Relaxed structures from a DFT study of an interstitial N2 molecule in amorphous In-Ga oxide (In:Ga = 1:2)

They can include metastable forms and reference structures, such as a clean host or a free molecule. Learned potentials proposed many of the starting structures, and made any amorphous part.

A periodic cell (Ga48In24N2O108), relaxed in r2SCAN:
182
Lattice="13.0356 0 0 0 13.0356 0 0 0 13.0356" pbc="T T T"
Ga 10.965 0.424 0.071
O 3.911 2.752 0.108
O 1.142 6.424 0.085
O 11.588 2.132 0.333
O 6.427 4.628 0.292
Ga 0.141 3.139 0.406
O 6.217 8.765 0.448
O 4.35 10.887 0.373
O 3.861 5.632 0.727
O 8.839 8.351 0.653
Ga 9.997 9.883 0.756
In 2.867 1.044 0.93
Ga 4.767 4.071 1.021
O 3.321 8.47 0.952
In 2.398 10.406 1.267
In 5.744 12.198 1.279
O 7.245 2.345 1.435
Ga 7.86 4.153 1.413
In 10.292 6.915 1.426
O 0.508 9.392 1.431
N 10.869 4.446 1.655
O 1.541 12.484 1.741
O 10.954 12.609 1.696
O 0.905 3.996 1.829
Ga 0.952 5.893 1.827
O 8.917 10.754 1.948
O 8.792 5.59 2.121
O 10.921 8.823 2.073
In 7.408 9.252 2.116
In 4.161 7.076 2.222
O 4.384 0.333 2.283
O 12.279 6.35 2.322
N 10.89 3.611 2.359
O 7.569 13 2.495
Ga 9.336 12.413 2.674
O 4.771 3.749 2.819
O 6.093 10.784 2.823
In 12.798 12.766 2.828
O 2.308 1.813 2.917
Ga 12.496 9.176 2.947
O 5.921 6.175 3.024
O 2.307 6.324 2.999
O 12.544 1.736 3.158
Ga 7.643 1.808 3.201
O 2.952 10.645 3.286
Ga 0.945 2.992 3.433
O 7.536 3.794 3.442
O 9.5 1.476 3.618
O 4.92 8.417 3.635
In 2.802 12.687 3.566
O 12.54 10.889 3.717
Ga 4.593 10.148 3.807
O 7.83 8.338 3.921
Ga 8.79 5.199 4.023
Ga 5.888 4.65 4.137
In 3.932 2.439 4.199
Ga 11.124 2.513 4.161
O 10.043 6.668 4.159
O 12.601 3.921 4.439
In 12.084 6.143 4.432
O 12.912 8.122 4.41
In 6.833 12.07 4.437
Ga 6.268 7.394 4.457
O 9.278 12.11 4.518
O 6.649 1.096 4.643
Ga 2.676 5.598 4.666
O 2.228 3.768 4.752
O 9.971 3.943 4.839
O 1.007 12.787 4.814
Ga 9.364 8.186 4.953
O 3.533 0.661 5.229
O 7.323 5.835 5.18
O 4.318 6.07 5.238
Ga 0.372 11.128 5.34
O 5.079 11.073 5.308
O 5.318 3.425 5.445
O 10.487 9.558 5.441
Ga 9.397 0.695 5.519
O 1.164 6.129 5.609
O 11.161 1.299 5.653
O 7.575 10.541 5.695
O 1.569 9.836 5.815
Ga 1.019 8.002 5.954
Ga 9.334 10.902 6.1
O 5.967 8.124 6.232
Ga 1.968 0.724 6.302
In 0.484 4.199 6.341
O 8.508 2.103 6.398
O 11.68 5.612 6.423
O 0.689 2.022 6.62
In 6.416 2.082 6.57
Ga 9.656 3.497 6.625
Ga 6.047 9.981 6.626
O 9.023 7.524 6.728
O 2.88 7.999 6.725
Ga 4.489 7.09 6.919
O 12.357 11.212 6.854
O 9.327 12.541 7.009
Ga 7.447 6.211 7.09
Ga 12.072 1.518 7.242
Ga 10.272 6.239 7.328
O 12.685 8.178 7.338
Ga 11.487 9.612 7.293
Ga 2.767 9.814 7.259
O 2.114 12.115 7.281
O 6.191 0.168 7.423
O 8.85 4.954 7.387
O 5.686 5.739 7.531
O 3.296 1.512 7.554
O 11.168 3.118 7.674
O 4.476 10.469 7.715
In 4.19 12.645 7.73
O 9.752 9.985 7.852
O 0.71 4.423 8.33
O 7.08 10.182 8.288
O 6.362 3.142 8.49
Ga 8.439 8.862 8.541
In 7.923 12.575 8.517
O 3.351 4.391 8.608
In 0.511 11.507 8.639
O 12.244 0.527 8.787
Ga 5.178 4.532 8.828
O 7.565 7.205 8.765
O 4.673 7.927 8.811
Ga 2.96 2.582 8.92
O 1.901 9.667 8.919
O 10.707 6.141 9.103
O 8.693 1.483 9.204
In 11.896 4.361 9.307
O 12.111 9.993 9.284
O 2.057 7.089 9.433
In 0.223 8.094 9.412
Ga 1.826 5.27 9.579
In 5.534 10.567 9.745
Ga 7.698 2.896 9.78
O 4.273 12.339 9.809
Ga 6.055 7.303 9.904
Ga 3.24 8.421 9.923
In 10.497 0.856 10.001
O 1.544 2.592 10.112
O 9.467 12.025 10.125
O 9.318 8.614 10.207
O 1.478 12.376 10.207
O 0.006 5.846 10.305
O 6.829 12.231 10.291
O 4.153 2.409 10.363
O 5.611 5.506 10.375
O 8.305 4.502 10.504
O 11.041 2.88 10.559
In 10.49 10.271 10.605
In 9.419 6.52 10.659
O 6.356 8.932 10.806
In 0.521 0.994 10.869
O 3.827 9.994 10.928
In 5.244 0.731 11.099
Ga 2.84 11.626 11.25
O 6.826 2.253 11.315
O 2.545 4.827 11.286
O 11.827 0.071 11.522
O 3.879 7.582 11.541
O 12.903 8.222 11.499
Ga 2.857 3.018 11.608
Ga 6.927 5.082 11.629
Ga 8.126 12.12 11.648
O 7.623 6.821 11.666
Ga 12.603 6.346 12.03
O 3.458 0.125 12.169
Ga 7.614 8.678 12.201
O 8.575 10.423 12.208
Ga 10.683 3.446 12.281
O 9.223 0.551 12.401
Ga 2.878 6.306 12.382
O 10.738 6.532 12.376
O 1.558 10.668 12.353
O 12.277 4.431 12.497
O 1.372 2.034 12.644
O 11.326 10.318 12.559
O 6.701 0.023 12.703
Ga 4.52 9.116 12.678
Ga 0.059 9.63 12.669
Ga 7.803 1.754 12.825
O 9.005 3.426 12.99

A periodic cell (Ga48In24N2O108), relaxed in HSE06:
182
Lattice="13.0356 0 0 0 13.0356 0 0 0 13.0356" pbc="T T T"
Ga 10.966 0.427 0.076
O 3.891 2.77 0.116
O 1.135 6.407 0.092
O 11.592 2.132 0.331
O 6.438 4.608 0.28
Ga 0.138 3.144 0.386
O 6.218 8.801 0.437
O 4.322 10.892 0.371
O 3.878 5.644 0.729
O 8.834 8.349 0.663
Ga 10.005 9.865 0.739
In 2.866 1.054 0.931
Ga 4.771 4.077 1.018
O 3.328 8.491 0.998
In 2.387 10.419 1.284
In 5.722 12.187 1.268
O 7.273 2.33 1.436
Ga 7.879 4.137 1.395
In 10.291 6.913 1.42
O 0.504 9.407 1.433
N 10.876 4.409 1.645
O 10.965 12.622 1.704
O 0.87 3.991 1.827
Ga 0.925 5.884 1.832
O 1.537 12.503 1.753
O 8.934 10.749 1.925
O 8.813 5.572 2.111
O 10.934 8.814 2.053
In 7.425 9.26 2.105
In 4.131 7.071 2.245
O 4.375 0.328 2.259
O 12.26 6.341 2.334
N 10.893 3.603 2.369
O 7.58 12.985 2.496
Ga 9.347 12.397 2.673
O 4.785 3.73 2.809
O 6.099 10.777 2.799
In 12.804 12.77 2.836
O 2.302 1.835 2.905
Ga 12.493 9.186 2.948
O 5.889 6.17 3.036
O 2.288 6.305 2.997
O 12.538 1.727 3.193
Ga 7.661 1.79 3.201
O 2.972 10.683 3.282
Ga 0.922 2.994 3.433
O 7.549 3.79 3.425
O 9.505 1.478 3.632
O 4.904 8.415 3.638
In 2.81 12.717 3.563
O 12.554 10.896 3.72
Ga 4.601 10.149 3.791
O 7.823 8.333 3.903
Ga 8.795 5.196 4.017
Ga 5.912 4.627 4.11
In 3.885 2.493 4.208
Ga 11.118 2.503 4.186
O 10.032 6.669 4.165
O 12.588 3.928 4.449
In 12.069 6.159 4.434
Ga 6.262 7.395 4.446
O 12.912 8.125 4.405
In 6.853 12.047 4.415
O 9.288 12.108 4.515
O 6.745 1.059 4.681
O 2.203 3.782 4.744
Ga 2.644 5.608 4.677
O 9.963 3.938 4.844
O 1.024 12.785 4.813
Ga 9.349 8.186 4.954
O 3.518 0.71 5.212
O 7.32 5.837 5.166
O 4.281 6.066 5.252
Ga 0.388 11.133 5.342
O 5.105 11.071 5.284
O 5.342 3.403 5.416
O 10.473 9.556 5.439
Ga 9.362 0.702 5.517
O 1.139 6.135 5.616
O 11.129 1.306 5.68
O 7.579 10.524 5.676
O 1.573 9.838 5.826
Ga 1.004 8.01 5.962
Ga 9.326 10.904 6.097
O 5.949 8.126 6.214
Ga 1.969 0.736 6.304
In 0.441 4.213 6.35
O 8.506 2.111 6.431
O 11.669 5.636 6.418
O 0.681 2.028 6.606
In 6.42 2.079 6.572
Ga 9.658 3.497 6.629
Ga 6.047 9.982 6.612
O 9.026 7.526 6.729
O 2.862 7.994 6.733
Ga 4.475 7.091 6.895
O 12.374 11.211 6.854
O 9.268 12.54 6.998
Ga 7.443 6.208 7.075
Ga 12.074 1.528 7.243
Ga 10.259 6.231 7.337
Ga 11.488 9.626 7.288
Ga 2.774 9.801 7.266
O 2.111 12.138 7.291
O 8.842 4.957 7.366
O 12.686 8.197 7.351
O 6.164 0.206 7.475
O 5.68 5.759 7.534
O 3.287 1.507 7.57
O 11.185 3.14 7.663
O 4.471 10.488 7.698
O 9.757 9.995 7.838
In 4.175 12.654 7.776
O 0.713 4.415 8.331
O 7.067 10.153 8.268
O 6.363 3.159 8.498
Ga 8.448 8.86 8.516
In 7.915 12.621 8.53
O 3.361 4.39 8.635
In 0.519 11.514 8.636
O 7.568 7.208 8.74
O 12.238 0.531 8.779
Ga 5.187 4.55 8.832
O 4.654 7.941 8.803
Ga 2.969 2.585 8.931
O 1.906 9.672 8.923
O 10.683 6.089 9.109
O 8.703 1.489 9.232
In 11.905 4.352 9.316
O 12.118 10.013 9.285
O 2.051 7.097 9.444
In 0.244 8.133 9.412
Ga 1.82 5.279 9.577
In 5.548 10.551 9.736
Ga 7.688 2.895 9.797
Ga 6.057 7.318 9.843
O 4.292 12.325 9.833
Ga 3.243 8.419 9.94
In 10.513 0.853 9.997
O 1.55 2.569 10.116
O 9.485 12.032 10.134
O 9.363 8.6 10.155
O 1.48 12.354 10.219
O 0.001 5.846 10.295
O 6.847 12.199 10.284
O 4.15 2.39 10.376
O 5.624 5.544 10.37
O 11.036 2.877 10.547
O 8.287 4.498 10.52
In 10.489 10.269 10.589
In 9.448 6.533 10.673
O 6.375 8.909 10.779
In 0.546 0.975 10.881
O 3.848 9.993 10.927
In 5.244 0.717 11.111
O 6.831 2.2 11.314
O 2.536 4.822 11.285
Ga 2.852 11.616 11.27
O 11.836 0.102 11.527
O 12.935 8.222 11.492
Ga 2.856 3.014 11.606
Ga 6.932 5.123 11.631
O 3.834 7.599 11.573
Ga 8.136 12.101 11.645
O 7.68 6.825 11.693
Ga 12.614 6.346 12.018
O 3.46 0.127 12.177
Ga 7.603 8.675 12.202
O 8.586 10.396 12.182
Ga 10.686 3.426 12.269
O 9.219 0.521 12.426
Ga 2.87 6.288 12.39
O 10.761 6.553 12.383
O 1.567 10.665 12.368
O 12.269 4.424 12.473
O 11.328 10.297 12.537
O 1.371 2.035 12.642
Ga 4.499 9.118 12.703
Ga 0.066 9.628 12.666
O 6.698 13.022 12.702
Ga 7.806 1.728 12.827
O 9.014 3.402 12.981
